Relaxed surfaces of Ti4N3 (C2/m)

Miller indices refer to the conventional cell with roughly a = 9.9 Å, b = 3.0 Å, c = 5.2 Å, beta = 100.0°. A slab's termination, or an adsorbate's site, needn't be the most stable one. Unless it was free, the lattice is the bulk crystal's, which may come from another functional.

A (31-1) slab (12 N and 16 Ti atoms), relaxed in RPBE:
28
Lattice="6.0347 0 0 -2.9198 5.9983 0 0 0 21.2802" pbc="T T F"
N 6.028 0.009 7.32
N 0.054 3.046 7.31
N 3.061 2.953 7.354
Ti 1.452 1.559 7.541
Ti 4.642 1.575 7.456
Ti -1.541 4.411 7.536
Ti 1.649 4.461 7.525
Ti 0.061 3.039 9.479
Ti 0.022 0 9.573
N 1.522 1.506 9.568
Ti 3.023 3.026 9.615
N -1.459 4.501 9.577
N 1.566 4.511 9.56
Ti 0.034 5.959 9.64
Ti 1.615 4.561 11.64
N -0.008 0.021 11.703
N 3.003 0.011 11.721
Ti 1.546 1.496 11.665
N 3.047 3.016 11.712
Ti -1.489 4.521 11.708
Ti 4.507 1.483 11.801
Ti 0.075 0.111 13.745
Ti 3.116 2.963 13.74
Ti 2.919 0.061 13.755
Ti -0.073 2.947 13.825
N 1.507 1.569 13.926
N 4.515 1.476 13.97
N -1.46 4.513 13.96

A (31-1) slab with O added as an adsorbate (12 N, 1 O and 16 Ti atoms), relaxed in RPBE with the first 14 atoms held:
29
Lattice="6.0347 0 0 -2.9198 5.9983 0 0 0 21.2802" pbc="T T F"
N 6.028 0.009 6.07
N 0.054 3.046 6.06
N 3.061 2.953 6.104
Ti 4.642 1.575 6.206
Ti 1.452 1.559 6.291
Ti -1.541 4.411 6.286
Ti 1.649 4.461 6.275
Ti 0.061 3.039 8.229
Ti 0.022 0 8.323
N 1.522 1.506 8.318
N -1.459 4.501 8.327
N 1.566 4.511 8.31
Ti 3.023 3.026 8.365
Ti 0.034 5.959 8.39
N -0.008 0.017 10.449
Ti 1.546 1.499 10.418
Ti -1.481 4.52 10.444
Ti 1.614 4.558 10.421
N 3.013 0.019 10.463
Ti 4.517 1.497 10.529
N 3.052 3.017 10.452
Ti 0.049 0.118 12.467
Ti 2.953 0.054 12.474
Ti -0.009 2.985 12.524
Ti 3.108 2.98 12.46
N 1.525 1.55 12.681
N 4.536 1.515 12.701
N -1.444 4.528 12.682
O 1.568 4.531 12.668
